Relaxed structures from a DFT study of P on Ge's site next to interstitial H in SiGe (F-43m); an ordered alloy

They can include metastable forms, forms that only their symmetry keeps from distorting, and reference structures, such as a clean host or a free molecule. Many lattices were held, and may come from another functional. Learned potentials proposed many of the starting structures, and made any amorphous part.

A supercell with the defect (255 Ge, 1 P and 256 Si atoms, charge +1), relaxed in r2SCAN:
512
Lattice="-0.0002 0 -22.1871 22.187 0 0.0002 0 -22.187 0" pbc="T T T"
Ge 13.857 -19.404 -22.168
Ge 8.329 -13.876 -22.169
Si 1.386 -20.8 -20.8
Si 6.943 -20.791 -20.797
Si 12.481 -20.81 -20.799
Si 18.028 -20.8 -20.801
Si 4.158 -18.027 -20.8
Si 9.734 -18.001 -20.826
Si 15.263 -18.028 -20.799
Si 20.8 -18.027 -20.8
Si 1.386 -15.254 -20.8
Si 6.924 -15.252 -20.8
Si 12.454 -15.281 -20.826
Si 18.028 -15.253 -20.8
Si 4.159 -12.48 -20.801
Si 9.706 -12.471 -20.8
Si 15.244 -12.49 -20.797
Si 20.8 -12.48 -20.8
Si 1.386 -9.707 -20.801
Si 6.933 -9.706 -20.801
Si 12.48 -9.705 -20.8
Si 18.025 -9.709 -20.8
Si 4.16 -6.933 -20.801
Si 9.707 -6.933 -20.8
Si 15.254 -6.933 -20.8
Si 20.8 -6.934 -20.8
Si 1.387 -4.16 -20.8
Si 6.933 -4.16 -20.8
Si 12.48 -4.16 -20.8
Si 18.027 -4.16 -20.8
Si 4.162 -1.384 -20.8
Si 9.706 -1.388 -20.8
Si 15.253 -1.387 -20.801
Si 20.8 -1.386 -20.8
Ge 0 -19.414 -19.414
Ge 5.547 -19.412 -19.415
Ge 11.112 -19.404 -19.423
Ge 16.643 -19.417 -19.41
Ge 13.857 -16.659 -19.423
Ge 2.773 -16.64 -19.413
Ge 8.33 -16.622 -19.424
Ge 19.414 -16.641 -19.413
Ge 0 -13.867 -19.414
Ge 5.544 -13.864 -19.411
Ge 11.075 -13.877 -19.424
Ge 16.64 -13.868 -19.415
Ge 2.773 -11.093 -19.413
Ge 8.317 -11.091 -19.411
Ge 13.866 -11.094 -19.415
Ge 19.413 -11.094 -19.414
Ge 0 -8.32 -19.413
Ge 5.546 -8.32 -19.413
Ge 11.093 -8.32 -19.413
Ge 16.64 -8.321 -19.414
Ge 2.773 -5.547 -19.413
Ge 8.32 -5.547 -19.414
Ge 13.867 -5.547 -19.414
Ge 19.414 -5.547 -19.413
Ge 0 -2.773 -19.414
Ge 5.547 -2.773 -19.414
Ge 11.094 -2.774 -19.413
Ge 16.641 -2.774 -19.413
Ge 2.774 0 -19.414
Ge 8.322 0 -19.415
Ge 13.87 -0.003 -19.41
Ge 19.414 -0.001 -19.413
Si 4.16 -20.801 -18.027
Si 9.703 -20.791 -18.036
Si 15.254 -20.801 -18.026
Si 20.8 -20.8 -18.027
Si 1.386 -18.027 -18.027
Si 6.943 -18.03 -18.036
Si 12.481 -18.028 -18.017
Si 18.028 -18.026 -18.027
Si 4.159 -15.254 -18.027
Si 9.706 -15.253 -18.018
Si 15.244 -15.25 -18.036
Si 20.8 -15.253 -18.027
Si 1.386 -12.48 -18.027
Si 6.932 -12.479 -18.026
Si 12.483 -12.49 -18.036
Si 18.026 -12.48 -18.027
Si 4.16 -9.707 -18.027
Si 9.707 -9.706 -18.027
Si 15.254 -9.707 -18.027
Si 20.8 -9.707 -18.027
Si 1.386 -6.933 -18.027
Si 6.933 -6.933 -18.027
Si 12.48 -6.933 -18.027
Si 18.027 -6.933 -18.027
Si 4.16 -4.16 -18.027
Si 9.706 -4.16 -18.027
Si 15.253 -4.16 -18.027
Si 20.8 -4.16 -18.027
Si 1.387 -1.387 -18.027
Si 6.933 -1.386 -18.027
Si 12.479 -1.387 -18.027
Si 18.027 -1.387 -18.027
Ge 11.095 -22.183 -16.644
Ge 2.774 -19.413 -16.64
Ge 8.322 -19.412 -16.64
Ge 13.87 -19.417 -16.637
Ge 19.414 -19.414 -16.64
Ge 0 -16.64 -16.64
Ge 5.551 -16.639 -16.645
Ge 11.094 -16.64 -16.636
Ge 16.636 -16.642 -16.644
Ge 2.773 -13.867 -16.64
Ge 8.317 -13.864 -16.638
Ge 13.865 -13.868 -16.64
Ge 19.413 -13.867 -16.64
Ge 0 -11.094 -16.64
Ge 5.546 -11.092 -16.639
Ge 11.092 -11.098 -16.645
Ge 16.64 -11.094 -16.64
Ge 2.774 -8.32 -16.64
Ge 8.32 -8.32 -16.64
Ge 13.867 -8.321 -16.64
Ge 19.414 -8.32 -16.64
Ge 0 -5.547 -16.64
Ge 5.547 -5.547 -16.64
Ge 11.094 -5.547 -16.64
Ge 16.64 -5.547 -16.64
Ge 2.773 -2.774 -16.64
Ge 8.32 -2.773 -16.641
Ge 13.867 -2.774 -16.64
Ge 19.414 -2.774 -16.64
Ge 0 0 -16.64
Ge 5.547 0 -16.64
Ge 16.642 -0.002 -16.638
Si 1.387 -20.8 -15.254
Si 6.933 -20.8 -15.254
Si 12.479 -20.8 -15.253
Si 18.027 -20.8 -15.253
Si 4.162 -18.027 -15.256
Si 9.706 -18.027 -15.252
Si 15.253 -18.026 -15.253
Si 20.8 -18.027 -15.254
Si 1.386 -15.254 -15.254
Si 6.933 -15.254 -15.253
Si 12.48 -15.253 -15.252
Si 18.024 -15.253 -15.256
Si 4.159 -12.48 -15.254
Si 9.707 -12.48 -15.253
Si 15.254 -12.48 -15.254
Si 20.8 -12.48 -15.254
Si 1.386 -9.707 -15.254
Si 6.933 -9.706 -15.254
Si 12.48 -9.709 -15.256
Si 18.027 -9.707 -15.254
Si 4.16 -6.933 -15.254
Si 9.707 -6.933 -15.254
Si 15.253 -6.933 -15.254
Si 20.8 -6.933 -15.254
Si 1.386 -4.16 -15.254
Si 6.933 -4.16 -15.254
Si 12.48 -4.16 -15.254
Si 18.027 -4.16 -15.254
Si 4.16 -1.387 -15.254
Si 9.706 -1.384 -15.256
Si 15.253 -1.387 -15.253
Si 20.8 -1.387 -15.254
Ge 0 -19.414 -13.867
Ge 5.547 -19.413 -13.867
Ge 11.094 -19.414 -13.866
Ge 16.641 -19.414 -13.867
Ge 2.774 -16.64 -13.868
Ge 8.32 -16.64 -13.866
Ge 13.867 -16.641 -13.866
Ge 19.413 -16.641 -13.868
Ge 0 -13.867 -13.867
Ge 5.546 -13.867 -13.867
Ge 11.093 -13.867 -13.866
Ge 16.64 -13.867 -13.867
Ge 2.773 -11.093 -13.867
Ge 8.32 -11.093 -13.867
Ge 13.866 -11.094 -13.867
Ge 19.414 -11.094 -13.867
Ge 0 -8.32 -13.867
Ge 5.547 -8.32 -13.867
Ge 11.093 -8.321 -13.868
Ge 16.64 -8.32 -13.867
Ge 2.773 -5.547 -13.867
Ge 8.32 -5.547 -13.867
Ge 13.867 -5.547 -13.867
Ge 19.414 -5.547 -13.867
Ge 0 -2.774 -13.867
Ge 5.547 -2.773 -13.867
Ge 11.094 -2.772 -13.868
Ge 16.64 -2.774 -13.867
Ge 2.773 0 -13.867
Ge 8.32 0 -13.867
Ge 13.867 0 -13.867
Ge 19.414 0 -13.867
Si 4.16 -20.8 -12.48
Si 9.706 -20.8 -12.48
Si 15.253 -20.8 -12.48
Si 20.8 -20.8 -12.48
Si 1.387 -18.027 -12.481
Si 6.933 -18.027 -12.48
Si 12.48 -18.027 -12.48
Si 18.027 -18.027 -12.48
Si 4.16 -15.253 -12.48
Si 9.707 -15.253 -12.48
Si 15.253 -15.253 -12.48
Si 20.8 -15.253 -12.481
Si 1.386 -12.48 -12.48
Si 6.933 -12.48 -12.48
Si 12.48 -12.48 -12.48
Si 18.027 -12.48 -12.48
Si 4.16 -9.707 -12.48
Si 9.707 -9.707 -12.48
Si 15.253 -9.707 -12.48
Si 20.8 -9.707 -12.48
Si 1.386 -6.933 -12.48
Si 6.933 -6.933 -12.48
Si 12.481 -6.934 -12.481
Si 18.027 -6.933 -12.48
Si 4.16 -4.16 -12.48
Si 9.706 -4.16 -12.481
Si 15.253 -4.16 -12.48
Si 20.8 -4.16 -12.48
Si 1.386 -1.387 -12.48
Si 6.933 -1.387 -12.48
Si 12.48 -1.386 -12.48
Si 18.027 -1.387 -12.48
Ge 2.773 -19.414 -11.093
Ge 8.32 -19.414 -11.093
Ge 13.867 -19.414 -11.093
Ge 19.414 -19.414 -11.093
Ge 0 -16.64 -11.093
Ge 5.547 -16.64 -11.093
Ge 11.094 -16.64 -11.093
Ge 16.64 -16.64 -11.093
Ge 2.773 -13.867 -11.094
Ge 8.32 -13.867 -11.093
Ge 13.867 -13.867 -11.093
Ge 19.414 -13.867 -11.093
Ge 0 -11.094 -11.093
Ge 5.547 -11.094 -11.093
Ge 11.094 -11.094 -11.093
Ge 16.64 -11.094 -11.093
Ge 2.773 -8.32 -11.093
Ge 8.32 -8.32 -11.093
Ge 13.867 -8.32 -11.093
Ge 19.414 -8.32 -11.093
Ge 0 -5.547 -11.093
Ge 5.547 -5.547 -11.093
Ge 11.094 -5.547 -11.093
Ge 16.64 -5.547 -11.093
Ge 2.773 -2.774 -11.093
Ge 8.32 -2.773 -11.093
Ge 13.867 -2.773 -11.093
Ge 19.414 -2.774 -11.093
Ge 0 0 -11.093
Ge 5.547 0 -11.093
Ge 11.094 0 -11.093
Ge 16.64 0 -11.093
Si 1.387 -20.8 -9.707
Si 6.933 -20.8 -9.707
Si 12.48 -20.8 -9.707
Si 18.027 -20.8 -9.707
Si 4.16 -18.027 -9.707
Si 9.707 -18.027 -9.707
Si 15.254 -18.027 -9.707
Si 20.8 -18.027 -9.707
Si 1.387 -15.253 -9.707
Si 6.933 -15.253 -9.707
Si 12.48 -15.254 -9.707
Si 18.027 -15.254 -9.707
Si 4.16 -12.48 -9.707
Si 9.706 -12.48 -9.707
Si 15.253 -12.48 -9.707
Si 20.8 -12.48 -9.707
Si 1.386 -9.707 -9.707
Si 6.933 -9.707 -9.707
Si 12.48 -9.707 -9.707
Si 18.027 -9.707 -9.707
Si 4.16 -6.933 -9.707
Si 9.706 -6.934 -9.707
Si 15.254 -6.933 -9.707
Si 20.8 -6.933 -9.707
Si 1.386 -4.16 -9.707
Si 6.933 -4.16 -9.707
Si 12.481 -4.16 -9.707
Si 18.027 -4.16 -9.707
Si 4.16 -1.387 -9.707
Si 9.707 -1.386 -9.707
Si 15.253 -1.387 -9.707
Si 20.8 -1.387 -9.707
Ge 0 -19.414 -8.32
Ge 5.547 -19.414 -8.32
Ge 11.093 -19.414 -8.32
Ge 16.64 -19.413 -8.319
Ge 2.774 -16.641 -8.319
Ge 8.32 -16.641 -8.32
Ge 13.867 -16.64 -8.32
Ge 19.413 -16.64 -8.319
Ge 0 -13.867 -8.32
Ge 5.547 -13.867 -8.32
Ge 11.094 -13.867 -8.32
Ge 16.641 -13.867 -8.32
Ge 2.773 -11.094 -8.32
Ge 8.321 -11.094 -8.32
Ge 13.867 -11.093 -8.32
Ge 19.414 -11.093 -8.32
Ge 0 -8.32 -8.32
Ge 5.547 -8.32 -8.32
Ge 11.094 -8.321 -8.319
Ge 16.641 -8.32 -8.32
Ge 2.773 -5.547 -8.32
Ge 8.32 -5.547 -8.32
Ge 13.867 -5.547 -8.32
Ge 19.414 -5.547 -8.32
Ge 0 -2.774 -8.32
Ge 5.547 -2.774 -8.32
Ge 11.093 -2.773 -8.319
Ge 16.64 -2.774 -8.32
Ge 2.774 0 -8.32
Ge 8.32 0 -8.32
Ge 13.867 0 -8.319
Ge 19.414 0 -8.32
Si 4.16 -20.8 -6.934
Si 9.707 -20.8 -6.934
Si 15.254 -20.801 -6.933
Si 20.8 -20.8 -6.934
Si 1.386 -18.027 -6.933
Si 6.933 -18.026 -6.934
Si 12.481 -18.027 -6.935
Si 18.025 -18.027 -6.931
Si 4.162 -15.253 -6.931
Si 9.706 -15.253 -6.935
Si 15.253 -15.254 -6.934
Si 20.8 -15.253 -6.933
Si 1.387 -12.48 -6.934
Si 6.933 -12.479 -6.933
Si 12.479 -12.48 -6.934
Si 18.027 -12.48 -6.934
Si 4.16 -9.706 -6.934
Si 9.706 -9.709 -6.931
Si 15.253 -9.707 -6.934
Si 20.8 -9.707 -6.934
Si 1.387 -6.933 -6.934
Si 6.933 -6.933 -6.934
Si 12.48 -6.933 -6.933
Si 18.027 -6.933 -6.933
Si 4.16 -4.16 -6.934
Si 9.707 -4.16 -6.933
Si 15.253 -4.16 -6.934
Si 20.8 -4.16 -6.934
Si 1.386 -1.387 -6.934
Si 6.933 -1.387 -6.934
Si 12.481 -1.384 -6.931
Si 18.027 -1.387 -6.934
Ge 11.093 -16.64 -5.552
Ge 11.092 -22.182 -5.542
Ge 2.773 -19.414 -5.547
Ge 8.318 -19.416 -5.549
Ge 13.866 -19.412 -5.546
Ge 19.414 -19.413 -5.546
Ge 0 -16.64 -5.547
Ge 5.551 -16.642 -5.542
Ge 16.636 -16.639 -5.542
Ge 2.774 -13.867 -5.546
Ge 8.321 -13.868 -5.547
Ge 13.87 -13.864 -5.549
Ge 19.414 -13.867 -5.547
Ge 0 -11.094 -5.547
Ge 5.547 -11.093 -5.547
Ge 11.095 -11.098 -5.542
Ge 16.641 -11.092 -5.548
Ge 2.773 -8.32 -5.547
Ge 8.321 -8.32 -5.546
Ge 13.867 -8.32 -5.547
Ge 19.414 -8.32 -5.547
Ge 0 -5.547 -5.547
Ge 5.547 -5.547 -5.547
Ge 11.094 -5.547 -5.547
Ge 16.64 -5.547 -5.546
Ge 2.773 -2.774 -5.547
Ge 8.32 -2.773 -5.547
Ge 13.867 -2.773 -5.546
Ge 19.414 -2.773 -5.547
Ge 0 0 -5.547
Ge 5.546 -0.001 -5.548
Ge 16.64 0 -5.546
Si 1.387 -20.8 -4.16
Si 6.932 -20.801 -4.161
Si 12.483 -20.791 -4.151
Si 18.026 -20.8 -4.16
Si 4.159 -18.026 -4.16
Si 9.706 -18.027 -4.17
Si 15.244 -18.03 -4.15
Si 20.8 -18.027 -4.16
Si 1.386 -15.253 -4.16
Si 12.48 -15.252 -4.17
Si 18.027 -15.254 -4.16
Si 6.942 -15.25 -4.151
Si 4.16 -12.479 -4.161
Si 9.703 -12.489 -4.151
Si 15.254 -12.479 -4.161
Si 20.8 -12.48 -4.16
Si 1.387 -9.707 -4.16
Si 6.933 -9.707 -4.161
Si 12.479 -9.706 -4.16
Si 18.027 -9.706 -4.16
Si 4.16 -6.933 -4.16
Si 9.707 -6.933 -4.16
Si 15.253 -6.933 -4.16
Si 20.8 -6.933 -4.16
Si 1.386 -4.16 -4.16
Si 6.933 -4.16 -4.16
Si 12.48 -4.16 -4.16
Si 18.027 -4.16 -4.16
Si 4.16 -1.387 -4.16
Si 9.707 -1.387 -4.16
Si 15.254 -1.386 -4.16
Si 20.8 -1.387 -4.16
Ge 0 -19.414 -2.773
Ge 5.544 -19.416 -2.776
Ge 11.075 -19.404 -2.763
Ge 16.64 -19.412 -2.772
Ge 8.33 -16.658 -2.764
Ge 2.773 -16.641 -2.773
Ge 13.857 -16.622 -2.763
Ge 19.414 -16.64 -2.773
Ge 0 -13.867 -2.773
Ge 5.546 -13.868 -2.772
Ge 11.111 -13.876 -2.764
Ge 16.643 -13.864 -2.776
Ge 2.774 -11.094 -2.773
Ge 8.321 -11.093 -2.772
Ge 13.87 -11.091 -2.776
Ge 19.414 -11.093 -2.773
Ge 0 -8.32 -2.773
Ge 5.547 -8.32 -2.773
Ge 11.094 -8.32 -2.773
Ge 16.641 -8.32 -2.773
Ge 2.774 -5.547 -2.773
Ge 8.32 -5.547 -2.773
Ge 13.867 -5.547 -2.773
Ge 19.414 -5.547 -2.773
Ge 0 -2.773 -2.773
Ge 5.546 -2.773 -2.774
Ge 11.093 -2.774 -2.773
Ge 16.64 -2.773 -2.773
Ge 2.773 -0.001 -2.773
Ge 8.318 -0.003 -2.776
Ge 13.866 0 -2.772
Ge 19.414 0 -2.773
Si 4.159 -20.8 -1.386
Si 9.706 -20.809 -1.388
Si 15.244 -20.791 -1.39
Si 20.8 -20.8 -1.387
Si 1.387 -18.027 -1.387
Si 6.924 -18.027 -1.388
Si 12.454 -18.001 -1.359
Si 18.028 -18.027 -1.387
Si 4.158 -15.253 -1.387
Si 9.732 -15.279 -1.361
Si 15.263 -15.253 -1.387
Si 20.8 -15.253 -1.387
Si 1.386 -12.48 -1.387
Si 6.942 -12.489 -1.391
Si 12.481 -12.471 -1.388
Si 18.027 -12.48 -1.386
Si 4.162 -9.709 -1.388
Si 9.706 -9.705 -1.387
Si 15.253 -9.706 -1.386
Si 20.8 -9.707 -1.387
Si 1.387 -6.934 -1.387
Si 6.933 -6.933 -1.387
Si 12.48 -6.933 -1.387
Si 18.027 -6.933 -1.387
Si 4.16 -4.16 -1.387
Si 9.707 -4.16 -1.387
Si 15.253 -4.16 -1.387
Si 20.8 -4.16 -1.387
Si 1.386 -1.387 -1.387
Si 6.933 -1.387 -1.386
Si 12.48 -1.388 -1.387
Si 18.025 -1.384 -1.388
Ge 5.551 -22.182 -0.001
Ge 16.636 -22.183 0.002
Ge 2.773 -19.414 0
Ge 8.33 -19.404 -0.018
Ge 19.414 -19.414 0.001
Ge 0 -16.64 0
Ge 5.542 -16.64 0
P 11.093 -16.64 0
Ge 16.645 -16.64 0
Ge 2.773 -13.867 0.001
Ge 13.857 -13.877 -0.018
Ge 19.414 -13.867 0
Ge 0 -11.094 0
Ge 5.551 -11.098 0.002
Ge 11.093 -11.088 0
Ge 16.636 -11.098 -0.001
Ge 2.774 -8.321 0.001
Ge 8.32 -8.32 0.001
Ge 13.867 -8.32 0
Ge 19.413 -8.321 0
Ge 0 -5.547 0
Ge 5.547 -5.547 0
Ge 11.094 -5.547 0
Ge 16.64 -5.547 0
Ge 2.774 -2.773 0
Ge 8.32 -2.774 0
Ge 13.867 -2.774 0.001
Ge 19.413 -2.773 0.001
Ge 0 0 0
Ge 11.094 -0.005 0
